Relaxed surfaces of BTaO4 (I41/a)

Miller indices refer to the conventional cell with roughly a = 4.4 Å, c = 9.8 Å. A slab's termination, or an adsorbate's site, needn't be the most stable one. Unless it was free, the lattice is the bulk crystal's, which may come from another functional.

A (114) slab (12 B, 48 O and 12 Ta atoms), relaxed in r2SCAN:
72
Lattice="6.2095 0 0 3.1048 8.0093 0 0 0 29.1482" pbc="T T F"
O 2.193 1.151 7.358
Ta 2.301 1.306 9.055
O 4.148 2.167 9.243
O 5.147 0.017 9.441
B 5.251 1.358 9.43
O 5.662 4.175 9.409
O 1.989 3.48 9.5
O 6.547 1.906 9.579
O 3.194 5.916 9.611
O 5.552 7.486 9.66
B 6.756 3.477 9.943
Ta 3.83 4.254 10.141
B 5.442 7.021 10.993
Ta 8.603 7.014 11.068
O 2.637 1.636 11.365
O 6.68 3.479 11.438
O 5.049 5.588 11.362
O 4.16 7.811 11.473
O 5.178 1.154 11.684
O 2.507 5.053 11.696
O 6.731 7.183 11.732
O 4.198 3.28 11.883
B 3.888 1.826 12.103
Ta 0.844 1.744 12.222
B 2.285 4.589 13.074
Ta 5.38 4.598 13.059
O 8.84 7.174 13.278
O 1.994 3.137 13.386
O 7.23 5.294 13.447
O 3.579 1.255 13.462
O 5.731 2.718 13.71
O 5.157 6.699 13.675
O 3.583 4.821 13.837
O 1.092 0.828 13.931
Ta 6.998 7.388 14.022
B 3.888 7.372 14.095
Ta 2.316 2.197 15.126
B 5.427 2.213 15.054
O 5.117 0.748 15.217
O 5.731 4.764 15.311
O 3.584 6.867 15.438
O 4.157 2.886 15.473
O 2.631 0.321 15.686
O 2.084 4.292 15.701
O 7.321 6.449 15.762
O 6.684 2.412 15.87
Ta 3.934 4.987 16.09
B 7.029 4.996 16.074
Ta 8.47 7.841 16.927
B 5.426 7.76 17.046
O 5.116 6.306 17.265
O 2.583 2.403 17.416
O 1.031 0.421 17.464
O 6.807 4.533 17.452
O 5.154 1.774 17.675
O 2.635 6.107 17.71
O 4.266 3.997 17.786
O 6.677 7.949 17.783
Ta 6.92 2.572 18.08
B 3.872 2.564 18.155
Ta 5.484 5.331 19.008
B 2.558 6.108 19.205
O 3.762 2.099 19.489
O 6.12 3.669 19.537
O 7.325 6.105 19.648
O 8.977 7.679 19.569
B 0.958 0.218 19.718
O 1.062 1.559 19.708
O 3.652 5.41 19.739
O 5.167 7.418 19.905
Ta 3.909 0.27 20.093
O 4.016 0.425 21.79
